Relaxed structures: Fm-3m PbSe(110) on I41/amd ScVO4(100)

3 cells of PbSe(110) on 2 of ScVO4(100), with [001] along [001]; the film is strained by +3.9% and −0.4% in the plane and −2.6% along its normal. The learned potential PET-MAD placed the film on the substrate, for up to three pairs of terminations. DFT then relaxed up to 6 Å on each side of the interface, with the rest of the substrate held and the rest of the film rigid, and the same atoms of each slab alone.

The interface (96 O, 33 Pb, 24 Sc, 33 Se and 24 V atoms), relaxed in r2SCAN+rVV10:
210
Lattice="6.1175 0 0 0 13.5497 0 0 0 56" pbc="T T F"
O 5.814 -0.001 6.789
O 4.899 3.384 6.786
O 5.814 6.774 6.789
O 4.899 10.158 6.786
O 3.472 1.291 7.888
O 1.122 2.09 7.886
V 6.099 3.385 7.933
O 1.123 4.68 7.883
O 3.473 5.478 7.884
V 4.614 6.772 7.936
O 3.472 8.066 7.888
O 1.122 8.865 7.886
V 6.099 10.16 7.933
O 1.123 11.454 7.883
O 3.473 12.252 7.884
V 4.614 13.546 7.936
Sc 3.128 3.385 8.109
Sc 1.468 6.772 8.106
Sc 3.128 10.159 8.109
Sc 1.468 13.546 8.106
O 5.047 3.386 9.316
O 5.665 6.769 9.319
O 5.047 10.161 9.316
O 5.665 13.544 9.319
O 2.638 3.387 10.104
O 1.953 6.771 10.105
O 2.638 10.162 10.104
O 1.953 13.546 10.105
V 3.06 0 11.407
Sc 6.102 -0.001 11.382
O 4.147 1.305 11.406
O 0.444 2.082 11.406
V 1.531 3.386 11.406
Sc 4.611 3.388 11.38
O 0.441 4.69 11.408
O 4.147 5.47 11.41
V 3.06 6.775 11.407
Sc 6.102 6.774 11.382
O 4.147 8.08 11.406
O 0.444 8.857 11.406
V 1.531 10.161 11.406
Sc 4.611 10.163 11.38
O 0.441 11.465 11.408
O 4.147 12.244 11.41
O 1.966 0 12.704
O 2.622 3.387 12.704
O 1.966 6.775 12.704
O 2.622 10.162 12.704
O 5.681 0 13.474
O 5.025 3.387 13.474
O 5.681 6.775 13.474
O 5.025 10.162 13.474
Sc 1.529 0 14.783
V 4.588 0 14.783
O 3.495 1.309 14.783
O 1.093 2.079 14.783
V 0 3.387 14.783
Sc 3.059 3.387 14.783
O 1.093 4.696 14.783
O 3.495 5.466 14.783
Sc 1.529 6.775 14.783
V 4.588 6.775 14.783
O 3.495 8.084 14.783
O 1.093 8.854 14.783
V 0 10.162 14.783
Sc 3.059 10.162 14.783
O 1.093 11.471 14.783
O 3.495 12.241 14.783
O 5.681 0 16.091
O 5.025 3.387 16.091
O 5.681 6.775 16.091
O 5.025 10.162 16.091
O 1.966 0 16.861
O 2.622 3.387 16.861
O 1.966 6.775 16.861
O 2.622 10.162 16.861
Sc 0 0 18.17
V 3.059 0 18.17
O 4.152 1.309 18.17
O 0.436 2.079 18.17
V 1.529 3.387 18.17
Sc 4.588 3.387 18.17
O 0.436 4.696 18.17
O 4.152 5.466 18.17
Sc 0 6.775 18.17
V 3.059 6.775 18.17
O 4.152 8.084 18.17
O 0.436 8.854 18.17
V 1.529 10.162 18.17
Sc 4.588 10.162 18.17
O 0.436 11.471 18.17
O 4.152 12.241 18.17
O 1.966 0 19.479
O 2.622 3.387 19.479
O 1.966 6.775 19.479
O 2.622 10.162 19.479
O 5.681 0 20.249
O 5.025 3.387 20.249
O 5.681 6.775 20.249
O 5.025 10.162 20.249
O 3.499 1.314 21.544
O 3.499 5.464 21.539
Sc 1.522 6.788 21.54
O 3.512 8.084 21.536
O 1.076 8.852 21.53
Sc 3.077 10.162 21.529
O 1.078 11.479 21.528
O 3.51 12.249 21.542
Sc 1.53 13.541 21.547
V 4.59 0.009 21.557
O 1.08 2.083 21.553
Sc 3.043 3.393 21.561
V 6.112 3.389 21.551
O 1.078 4.694 21.55
V 4.59 6.77 21.56
V 6.114 10.166 21.563
O 4.992 3.39 22.85
O 5.681 0.02 22.874
O 5.671 6.761 22.881
O 5.037 10.172 22.886
O 2.564 10.163 23.538
O 2.592 3.404 23.639
O 2.002 6.828 23.575
O 1.994 13.51 23.599
Sc 4.54 3.399 24.846
Sc 6.106 0.008 24.928
O 4.088 1.332 24.93
O 4.078 5.461 24.932
V 3.033 6.815 24.921
V 1.556 10.166 24.89
O 0.457 11.481 24.948
V 3.04 13.532 24.942
O 0.399 2.098 24.965
V 1.517 3.401 24.977
O 0.376 4.689 24.985
Sc 6.079 6.785 24.966
O 4.213 8.069 25.017
O 0.436 8.868 24.961
Sc 4.667 10.173 25.014
O 4.224 12.28 25.03
O 1.853 6.832 26.142
O 2.752 10.165 26.097
O 2.639 3.398 26.239
O 1.869 13.528 26.171
Se 5.343 5.864 27.931
Se 5.394 10.284 27.922
Se 5.343 1.209 27.969
Pb 2.241 1.361 28.234
Pb 2.244 5.668 28.274
Pb 2.253 10.312 28.443
Pb 5.324 7.996 29.953
Pb 5.323 12.616 29.985
Pb 5.315 3.505 30.082
Se 2.273 7.925 30.178
Se 2.273 12.69 30.207
Se 2.234 3.503 30.33
Se 5.314 1.292 32.285
Se 5.315 5.758 32.293
Se 5.337 10.306 32.334
Pb 2.249 1.276 32.395
Pb 2.25 5.774 32.398
Pb 2.239 10.309 32.427
Se 2.257 3.526 34.436
Pb 5.316 3.526 34.436
Se 2.257 8.043 34.436
Pb 5.316 8.043 34.436
Se 2.257 12.559 34.436
Pb 5.316 12.559 34.436
Pb 2.257 1.268 36.553
Se 5.316 1.268 36.553
Pb 2.257 5.785 36.553
Se 5.316 5.785 36.553
Pb 2.257 10.301 36.553
Se 5.316 10.301 36.553
Se 2.257 3.526 38.669
Pb 5.316 3.526 38.669
Se 2.257 8.043 38.669
Pb 5.316 8.043 38.669
Se 2.257 12.559 38.669
Pb 5.316 12.559 38.669
Pb 2.257 1.268 40.785
Se 5.316 1.268 40.785
Pb 2.257 5.785 40.785
Se 5.316 5.785 40.785
Pb 2.257 10.301 40.785
Se 5.316 10.301 40.785
Se 2.257 3.526 42.902
Pb 5.316 3.526 42.902
Se 2.257 8.043 42.902
Pb 5.316 8.043 42.902
Se 2.257 12.559 42.902
Pb 5.316 12.559 42.902
Pb 2.242 1.27 44.916
Se 5.334 1.269 44.923
Pb 2.242 5.786 44.916
Se 5.334 5.786 44.923
Pb 2.242 10.303 44.916
Se 5.334 10.302 44.923
Se 2.253 3.53 47.254
Pb 5.313 3.528 47.301
Se 2.253 8.047 47.254
Pb 5.313 8.044 47.301
Se 2.253 12.564 47.254
Pb 5.313 12.561 47.301
Pb 2.25 1.275 49.104
Pb 2.25 5.792 49.104
Pb 2.25 10.309 49.104
Se 5.316 1.272 49.17
Se 5.316 5.789 49.17
Se 5.316 10.305 49.17

The strained slab of Fm-3m PbSe(110) alone (33 Pb and 33 Se atoms), relaxed in r2SCAN+rVV10:
66
Lattice="6.1175 0 0 0 13.5497 0 0 0 34.56" pbc="T T F"
Pb 2.051 1.288 6.843
Se 5.389 1.287 6.781
Pb 2.057 5.804 6.842
Se 5.396 5.803 6.782
Pb 2.04 10.32 6.844
Se 5.378 10.32 6.78
Se 2.238 3.543 8.709
Pb 5.285 3.544 8.674
Se 2.24 8.058 8.71
Pb 5.287 8.061 8.674
Se 2.242 12.577 8.71
Pb 5.289 12.576 8.673
Pb 2.191 1.284 11.019
Se 5.335 1.282 11.009
Pb 2.191 5.8 11.019
Se 5.335 5.8 11.009
Pb 2.191 10.317 11.019
Se 5.335 10.316 11.009
Se 2.236 3.54 13.047
Pb 5.295 3.54 13.047
Se 2.236 8.056 13.047
Pb 5.295 8.056 13.047
Se 2.236 12.573 13.047
Pb 5.295 12.573 13.047
Pb 2.236 1.282 15.163
Se 5.295 1.282 15.163
Pb 2.236 5.798 15.163
Se 5.295 5.798 15.163
Pb 2.236 10.315 15.163
Se 5.295 10.315 15.163
Se 2.236 3.54 17.279
Pb 5.295 3.54 17.279
Se 2.236 8.056 17.279
Pb 5.295 8.056 17.279
Se 2.236 12.573 17.279
Pb 5.295 12.573 17.279
Pb 2.236 1.282 19.396
Se 5.295 1.282 19.396
Pb 2.236 5.798 19.396
Se 5.295 5.798 19.396
Pb 2.236 10.315 19.396
Se 5.295 10.315 19.396
Se 2.236 3.54 21.512
Pb 5.295 3.54 21.512
Se 2.236 8.056 21.512
Pb 5.295 8.056 21.512
Se 2.236 12.573 21.512
Pb 5.295 12.573 21.512
Pb 2.221 1.283 23.526
Se 5.313 1.283 23.534
Pb 2.221 5.8 23.526
Se 5.313 5.799 23.534
Pb 2.221 10.316 23.526
Se 5.313 10.316 23.534
Se 2.232 3.544 25.865
Pb 5.292 3.541 25.912
Se 2.232 8.06 25.865
Pb 5.292 8.058 25.912
Se 2.232 12.577 25.865
Pb 5.292 12.575 25.912
Pb 2.229 1.289 27.714
Pb 2.229 5.805 27.714
Pb 2.229 10.322 27.714
Se 5.295 1.286 27.78
Se 5.295 5.802 27.78
Se 5.295 10.319 27.78
